Relaxed structures: P41212 MgAs4(100) on P63/mmc WS2(0001)

1 cell of MgAs4(100) on 10 of WS2(0001), with [010] along [1-100]; the film is strained by +1.6% and −0.1% in the plane and −0.7% along its normal. The learned potential PET-MAD placed the film on the substrate, for up to three pairs of terminations. DFT then relaxed up to 6 Å on each side of the interface, with the rest of the substrate held and the rest of the film rigid, and the same atoms of each slab alone.

The interface (72 As, 18 Mg, 80 S and 40 W atoms), relaxed in r2SCAN+rVV10:
210
Lattice="0 5.4861 0 -15.837 0 0 0 0 64" pbc="T T F"
S -14.252 0.913 7.613
S -11.085 0.913 7.613
S -7.917 0.913 7.613
S -4.75 0.913 7.613
S -1.582 0.913 7.613
S -12.668 3.656 7.613
S -9.501 3.656 7.613
S -6.334 3.656 7.613
S -3.166 3.656 7.613
S 0.001 3.656 7.613
W -12.67 1.827 9.175
W -9.503 1.827 9.175
W -6.335 1.827 9.175
W -3.168 1.827 9.175
W -0.001 1.827 9.175
W -14.254 4.57 9.175
W -11.086 4.57 9.175
W -7.919 4.57 9.175
W -4.752 4.57 9.175
W -1.584 4.57 9.175
S -14.253 0.914 10.737
S -11.086 0.914 10.737
S -7.918 0.914 10.737
S -4.751 0.914 10.737
S -1.584 0.914 10.737
S -12.669 3.657 10.737
S -9.502 3.657 10.737
S -6.335 3.657 10.737
S -3.167 3.657 10.737
S 0 3.657 10.737
S -12.67 1.829 13.79
S -9.502 1.829 13.79
S -6.335 1.829 13.79
S -3.167 1.829 13.79
S 0 1.829 13.79
S -14.253 4.572 13.79
S -11.086 4.572 13.79
S -7.918 4.572 13.79
S -4.751 4.572 13.79
S -1.584 4.572 13.79
W -14.253 0.914 15.351
W -11.086 0.914 15.351
W -7.918 0.914 15.351
W -4.751 0.914 15.351
W -1.584 0.914 15.351
W -12.67 3.657 15.351
W -9.502 3.657 15.351
W -6.335 3.657 15.351
W -3.167 3.657 15.351
W 0 3.657 15.351
S -12.67 1.829 16.913
S -9.502 1.829 16.913
S -6.335 1.829 16.913
S -3.167 1.829 16.913
S 0 1.829 16.913
S -14.253 4.572 16.913
S -11.086 4.572 16.913
S -7.918 4.572 16.913
S -4.751 4.572 16.913
S -1.584 4.572 16.913
S -14.253 0.914 19.999
S -11.086 0.914 19.999
S -7.918 0.914 19.999
S -4.751 0.914 19.999
S -1.584 0.914 19.999
S -12.67 3.657 19.999
S -9.502 3.657 19.999
S -6.335 3.657 19.999
S -3.167 3.657 19.999
S 0 3.657 19.999
W -12.67 1.829 21.561
W -9.502 1.829 21.561
W -6.335 1.829 21.561
W -3.167 1.829 21.561
W 0 1.829 21.561
W -14.253 4.572 21.561
W -11.086 4.572 21.561
W -7.918 4.572 21.561
W -4.751 4.572 21.561
W -1.584 4.572 21.561
S -14.253 0.914 23.123
S -11.086 0.914 23.123
S -7.918 0.914 23.123
S -4.751 0.914 23.123
S -1.584 0.914 23.123
S -12.67 3.657 23.123
S -9.502 3.657 23.123
S -6.335 3.657 23.123
S -3.167 3.657 23.123
S 0 3.657 23.123
S -15.807 1.834 26.181
S -12.654 1.832 26.236
S -9.51 1.833 26.241
S -6.357 1.837 26.203
S -3.173 1.836 26.165
S -14.23 4.572 26.217
S -11.082 4.574 26.245
S -7.936 4.576 26.228
S -4.77 4.576 26.183
S -1.572 4.567 26.184
W -4.755 0.924 27.741
W -1.573 0.931 27.718
W -3.18 3.66 27.737
W -14.252 0.915 27.778
W -11.084 0.915 27.81
W -7.918 0.918 27.791
W -15.823 3.65 27.76
W -12.666 3.657 27.802
W -9.502 3.658 27.808
W -6.338 3.662 27.771
S -6.317 1.834 29.337
S -3.155 1.826 29.282
S -0.013 1.825 29.319
S -4.748 4.591 29.308
S -1.59 4.588 29.283
S -12.681 1.826 29.367
S -9.493 1.828 29.372
S -14.265 4.572 29.351
S -11.086 4.571 29.375
S -7.904 4.575 29.359
Mg -1.682 4.525 31.908
As -3.92 3.02 31.973
As -15.398 3.229 32.551
As -6.146 0.303 33.071
As -2.623 1.278 33.072
As -5.108 3.759 33.934
As -8.136 0.877 34.126
Mg -14.041 4.949 34.067
As -1.01 2.594 34.402
As -11.935 1.175 34.483
As -3.98 0.273 34.862
As -9.239 4.369 35.015
As -0.133 0.595 35.456
As -13.125 2.923 35.698
Mg -6.078 1.797 35.857
As -10.731 0.289 36.398
Mg -2.024 4.472 36.448
As -7.983 3.371 36.855
As -14.643 1.644 37.168
As -4.018 2.865 37.306
As -11.906 3.947 37.531
As -6.72 5.213 37.791
As -0.047 3.542 37.977
As -2.766 1.066 38.374
Mg -9.925 2.357 38.485
Mg -13.895 5.096 39.056
As -5.225 3.816 39.183
As -7.974 0.797 39.579
As -1.279 2.46 39.773
As -11.907 1.246 39.987
As -4.004 0.143 40.247
As -9.194 4.402 40.468
As -0.03 0.583 40.659
As -13.147 3.054 41.049
Mg -5.986 1.769 41.174
Mg -2.019 4.514 41.742
As -10.687 0.314 41.865
As -7.94 3.335 42.256
As -14.635 1.665 42.454
As -4.002 2.88 42.674
As -11.911 3.984 42.923
As -6.72 5.213 43.156
As -0.047 3.542 43.341
As -2.766 1.066 43.739
Mg -9.925 2.357 43.849
Mg -13.895 5.096 44.42
As -5.225 3.816 44.547
As -7.974 0.797 44.943
As -1.279 2.46 45.137
As -11.907 1.246 45.351
As -4.004 0.143 45.611
As -9.194 4.402 45.832
As -0.03 0.583 46.023
As -13.147 3.054 46.413
Mg -5.986 1.769 46.538
Mg -2.019 4.514 47.106
As -10.687 0.314 47.229
As -7.94 3.335 47.62
As -14.635 1.665 47.818
As -4.002 2.88 48.038
As -11.911 3.984 48.287
As -6.72 5.213 48.52
As -0.047 3.542 48.705
As -2.766 1.066 49.102
Mg -9.925 2.357 49.213
Mg -13.895 5.096 49.784
As -5.225 3.816 49.911
As -7.974 0.797 50.307
As -1.279 2.46 50.501
As -11.907 1.246 50.715
As -3.978 0.121 50.972
As -9.189 4.385 51.104
As -0.03 0.605 51.412
Mg -5.975 1.724 51.825
As -13.107 3.039 51.847
Mg -1.949 4.54 52.445
As -10.702 0.201 52.547
As -7.837 3.371 52.817
As -14.573 1.585 53.221
As -4.03 2.959 53.467
As -11.897 3.946 53.745
As -6.956 5.374 53.883
As -15.712 3.577 54.042
Mg -9.786 2.228 54.142
As -2.898 0.972 54.42
As -1.844 3.061 55.16
As -5.381 4.031 55.237
As -8.459 0.544 55.699
Mg -6.261 1.7 56.206
As -4.063 0.217 56.426

The strained slab of P41212 MgAs4(100) alone (72 As and 18 Mg atoms), relaxed in r2SCAN+rVV10:
90
Lattice="0 5.4861 0 -15.837 0 0 0 0 38.4" pbc="T T F"
As -3.905 3.016 6.869
Mg -1.706 4.511 7.107
As -15.395 3.236 7.599
As -2.61 1.334 8.079
As -6.131 0.336 8.155
As -5.067 3.747 8.868
As -8.118 0.87 9.249
Mg -14.046 4.937 9.151
As -1.004 2.619 9.457
As -11.93 1.158 9.57
As -3.963 0.268 9.848
As -9.225 4.359 10.105
As -0.143 0.609 10.507
As -13.112 2.915 10.772
Mg -6.049 1.795 10.924
As -10.726 0.277 11.485
Mg -2.016 4.485 11.515
As -7.955 3.365 11.93
As -14.651 1.646 12.226
As -4.002 2.879 12.359
As -11.902 3.938 12.61
As -6.707 5.223 12.849
As -0.034 3.552 13.035
As -2.753 1.076 13.432
Mg -9.913 2.367 13.542
Mg -13.883 5.106 14.113
As -5.212 3.826 14.24
As -7.961 0.808 14.636
As -1.266 2.47 14.831
As -11.895 1.256 15.044
As -3.991 0.153 15.305
As -9.181 4.412 15.526
As -0.017 0.593 15.716
As -13.134 3.065 16.107
Mg -5.973 1.779 16.232
Mg -2.006 4.525 16.8
As -10.675 0.325 16.923
As -7.927 3.345 17.314
As -14.622 1.675 17.511
As -3.989 2.89 17.732
As -11.898 3.994 17.98
As -6.707 5.223 18.213
As -0.034 3.552 18.399
As -2.753 1.076 18.796
Mg -9.913 2.367 18.906
Mg -13.883 5.106 19.477
As -5.212 3.826 19.604
As -7.961 0.808 20
As -1.266 2.47 20.195
As -11.895 1.256 20.409
As -3.991 0.153 20.669
As -9.181 4.412 20.89
As -0.017 0.593 21.08
As -13.134 3.065 21.471
Mg -5.973 1.779 21.596
Mg -2.006 4.525 22.164
As -10.675 0.325 22.287
As -7.927 3.345 22.678
As -14.622 1.675 22.875
As -3.989 2.89 23.096
As -11.898 3.994 23.344
As -6.707 5.223 23.577
As -0.034 3.552 23.763
As -2.753 1.076 24.16
Mg -9.913 2.367 24.27
Mg -13.883 5.106 24.841
As -5.212 3.826 24.968
As -7.961 0.808 25.364
As -1.266 2.47 25.559
As -11.895 1.256 25.773
As -3.965 0.132 26.029
As -9.176 4.395 26.162
As -0.017 0.615 26.47
Mg -5.962 1.734 26.883
As -13.094 3.049 26.904
Mg -1.936 4.55 27.502
As -10.689 0.211 27.605
As -7.824 3.381 27.874
As -14.56 1.595 28.278
As -4.017 2.969 28.525
As -11.884 3.956 28.802
As -6.944 5.384 28.94
As -15.7 3.587 29.099
Mg -9.773 2.238 29.2
As -2.886 0.983 29.477
As -1.831 3.071 30.217
As -5.369 4.041 30.295
As -8.446 0.554 30.757
Mg -6.248 1.71 31.264
As -4.051 0.228 31.484

The interface (72 As, 18 Mg, 80 S and 40 W atoms), relaxed in r2SCAN+rVV10:
210
Lattice="0 5.4861 0 -15.837 0 0 0 0 64" pbc="T T F"
S -14.252 0.913 7.174
S -11.085 0.913 7.174
S -7.917 0.913 7.174
S -4.75 0.913 7.174
S -1.582 0.913 7.174
S -12.668 3.656 7.174
S -9.501 3.656 7.174
S -6.334 3.656 7.174
S -3.166 3.656 7.174
S 0.001 3.656 7.174
W -12.67 1.827 8.736
W -9.503 1.827 8.736
W -6.335 1.827 8.736
W -3.168 1.827 8.736
W -0.001 1.827 8.736
W -14.254 4.57 8.736
W -11.086 4.57 8.736
W -7.919 4.57 8.736
W -4.752 4.57 8.736
W -1.584 4.57 8.736
S -14.253 0.914 10.298
S -11.086 0.914 10.298
S -7.918 0.914 10.298
S -4.751 0.914 10.298
S -1.584 0.914 10.298
S -12.669 3.657 10.298
S -9.502 3.657 10.298
S -6.335 3.657 10.298
S -3.167 3.657 10.298
S 0 3.657 10.298
S -12.67 1.829 13.351
S -9.502 1.829 13.351
S -6.335 1.829 13.351
S -3.167 1.829 13.351
S 0 1.829 13.351
S -14.253 4.572 13.351
S -11.086 4.572 13.351
S -7.918 4.572 13.351
S -4.751 4.572 13.351
S -1.584 4.572 13.351
W -14.253 0.914 14.912
W -11.086 0.914 14.912
W -7.918 0.914 14.912
W -4.751 0.914 14.912
W -1.584 0.914 14.912
W -12.67 3.657 14.912
W -9.502 3.657 14.912
W -6.335 3.657 14.912
W -3.167 3.657 14.912
W 0 3.657 14.912
S -12.67 1.829 16.474
S -9.502 1.829 16.474
S -6.335 1.829 16.474
S -3.167 1.829 16.474
S 0 1.829 16.474
S -14.253 4.572 16.474
S -11.086 4.572 16.474
S -7.918 4.572 16.474
S -4.751 4.572 16.474
S -1.584 4.572 16.474
S -14.253 0.914 19.56
S -11.086 0.914 19.56
S -7.918 0.914 19.56
S -4.751 0.914 19.56
S -1.584 0.914 19.56
S -12.67 3.657 19.56
S -9.502 3.657 19.56
S -6.335 3.657 19.56
S -3.167 3.657 19.56
S 0 3.657 19.56
W -12.67 1.829 21.122
W -9.502 1.829 21.122
W -6.335 1.829 21.122
W -3.167 1.829 21.122
W 0 1.829 21.122
W -14.253 4.572 21.122
W -11.086 4.572 21.122
W -7.918 4.572 21.122
W -4.751 4.572 21.122
W -1.584 4.572 21.122
S -14.253 0.914 22.684
S -11.086 0.914 22.684
S -7.918 0.914 22.684
S -4.751 0.914 22.684
S -1.584 0.914 22.684
S -12.67 3.657 22.684
S -9.502 3.657 22.684
S -6.335 3.657 22.684
S -3.167 3.657 22.684
S 0 3.657 22.684
S -6.353 1.803 25.747
S -4.756 4.539 25.743
S -15.826 1.799 25.774
S -12.672 1.797 25.788
S -9.52 1.798 25.774
S -3.163 1.806 25.763
S -14.253 4.536 25.788
S -11.096 4.539 25.787
S -7.933 4.537 25.763
S -1.576 4.536 25.767
W -14.253 0.879 27.347
W -7.927 0.882 27.319
W -4.769 0.882 27.298
W -1.574 0.877 27.322
W -9.505 3.623 27.341
W -6.337 3.63 27.32
W -3.176 3.645 27.325
W -0.003 3.623 27.349
W -11.09 0.88 27.35
W -12.673 3.622 27.355
S -12.672 1.792 28.918
S -9.496 1.793 28.904
S -6.344 1.798 28.876
S -3.179 1.788 28.857
S -0.003 1.788 28.901
S -14.26 4.537 28.919
S -11.083 4.537 28.914
S -7.911 4.542 28.896
S -1.593 4.547 28.904
S -4.765 4.556 28.878
Mg -3.273 1.536 31.459
As -5.399 3.048 31.66
As -0.943 2.637 32.074
As -3.919 4.68 32.59
As -15.55 0.737 33.055
Mg -6.818 2.091 33.663
As -2.232 3.459 33.943
As -4.918 0.428 34.421
As -8.994 0.855 34.658
As -14.245 1.992 34.709
As -0.953 5.285 34.946
As -12.767 0.334 35.26
As -6.188 4.118 35.352
As -10.144 2.762 35.697
Mg -2.914 1.444 35.901
Mg -14.868 4.192 36.481
As -7.745 0.055 36.598
As -4.899 2.999 37.053
As -11.585 1.382 37.152
As -0.973 2.558 37.407
As -8.916 3.658 37.619
As -3.69 4.91 37.884
As -12.854 3.238 38.07
As -15.574 0.763 38.467
Mg -6.896 2.054 38.577
Mg -10.866 4.793 39.149
As -2.195 3.513 39.276
As -4.944 0.494 39.672
As -14.086 2.157 39.866
As -8.878 0.943 40.08
As -0.975 5.326 40.34
As -6.164 4.099 40.561
As -12.837 0.28 40.751
As -10.117 2.751 41.142
Mg -2.957 1.466 41.267
Mg -14.826 4.211 41.835
As -7.658 0.011 41.958
As -4.91 3.032 42.349
As -11.605 1.362 42.547
As -0.972 2.576 42.767
As -8.881 3.681 43.016
As -3.69 4.91 43.248
As -12.854 3.238 43.434
As -15.574 0.763 43.831
Mg -6.896 2.054 43.941
Mg -10.866 4.793 44.513
As -2.195 3.513 44.64
As -4.944 0.494 45.035
As -14.086 2.157 45.23
As -8.878 0.943 45.444
As -0.975 5.326 45.704
As -6.164 4.099 45.925
As -12.837 0.28 46.115
As -10.117 2.751 46.506
Mg -2.957 1.466 46.631
Mg -14.826 4.211 47.199
As -7.658 0.011 47.322
As -4.91 3.032 47.713
As -11.605 1.362 47.91
As -0.972 2.576 48.131
As -8.881 3.681 48.38
As -3.69 4.91 48.612
As -12.854 3.238 48.798
As -15.574 0.763 49.195
Mg -6.896 2.054 49.305
Mg -10.866 4.793 49.877
As -2.195 3.513 50.004
As -4.944 0.494 50.4
As -14.086 2.157 50.594
As -8.878 0.943 50.808
As -0.972 5.31 51.053
As -6.16 4.095 51.304
As -12.874 0.252 51.411
As -10.062 2.819 51.829
Mg -2.929 1.413 52.02
Mg -14.878 4.188 52.573
As -7.635 0.039 52.718
As -11.597 1.409 53.097
As -4.844 3.114 53.076
As -0.958 2.53 53.515
As -8.857 3.687 53.754
As -3.604 4.911 53.853
As -12.868 3.181 54.059
As -15.548 0.712 54.516
Mg -11.032 4.897 54.8
As -2.239 3.554 55.332
As -13.832 1.903 55.889
As -0.972 5.345 56.408
Mg -14.424 4.317 56.803
As -12.335 0.346 56.902

The strained slab of P41212 MgAs4(100) alone (72 As and 18 Mg atoms), relaxed in r2SCAN+rVV10:
90
Lattice="0 5.4861 0 -15.837 0 0 0 0 38.4" pbc="T T F"
As -5.411 3.06 6.452
Mg -3.341 1.514 6.579
As -0.941 2.525 7.029
As -3.923 4.598 7.515
As -15.56 0.642 8.049
Mg -6.746 2.064 8.527
As -2.223 3.384 8.882
As -4.905 0.36 9.361
As -8.949 0.846 9.609
As -14.275 1.917 9.709
As -0.974 5.204 9.934
As -12.757 0.273 10.224
As -6.183 4.062 10.3
As -10.127 2.723 10.664
Mg -2.921 1.383 10.865
As -7.72 0.018 11.546
Mg -14.865 4.139 11.457
As -4.894 2.952 12.008
As -11.571 1.336 12.11
As -0.971 2.502 12.368
As -8.9 3.628 12.578
As -3.683 4.861 12.846
As -12.847 3.189 13.031
As -15.566 0.713 13.429
Mg -6.889 2.004 13.539
Mg -10.859 4.743 14.11
As -2.188 3.463 14.237
As -4.937 0.445 14.633
As -14.079 2.108 14.827
As -8.87 0.894 15.041
As -0.967 5.276 15.301
As -6.157 4.05 15.522
As -12.83 0.23 15.713
As -10.11 2.702 16.104
Mg -2.949 1.417 16.228
Mg -14.819 4.162 16.797
As -7.651 5.448 16.919
As -4.903 2.983 17.311
As -11.598 1.313 17.508
As -0.965 2.527 17.729
As -8.874 3.632 17.977
As -3.683 4.861 18.21
As -12.847 3.189 18.395
As -15.566 0.713 18.793
Mg -6.889 2.004 18.903
Mg -10.859 4.743 19.474
As -2.188 3.463 19.601
As -4.937 0.445 19.997
As -14.079 2.108 20.191
As -8.87 0.894 20.405
As -0.967 5.276 20.665
As -6.157 4.05 20.886
As -12.83 0.23 21.077
As -10.11 2.702 21.468
Mg -2.949 1.417 21.592
Mg -14.819 4.162 22.161
As -7.651 5.448 22.283
As -4.903 2.983 22.675
As -11.598 1.313 22.872
As -0.965 2.527 23.093
As -8.874 3.632 23.341
As -3.683 4.861 23.574
As -12.847 3.189 23.759
As -15.566 0.713 24.157
Mg -6.889 2.004 24.267
Mg -10.859 4.743 24.838
As -2.188 3.463 24.965
As -4.937 0.445 25.361
As -14.079 2.108 25.555
As -8.87 0.894 25.769
As -0.964 5.26 26.015
As -6.152 4.045 26.266
As -12.866 0.203 26.372
As -10.055 2.77 26.79
Mg -2.922 1.363 26.982
Mg -14.871 4.139 27.535
As -7.627 5.476 27.68
As -4.836 3.064 28.037
As -11.589 1.36 28.059
As -0.951 2.481 28.477
As -8.849 3.637 28.715
As -3.596 4.862 28.814
As -12.861 3.131 29.021
As -15.541 0.663 29.478
Mg -11.024 4.847 29.762
As -2.232 3.505 30.293
As -13.824 1.854 30.851
As -0.965 5.296 31.369
Mg -14.417 4.267 31.765
As -12.328 0.296 31.864
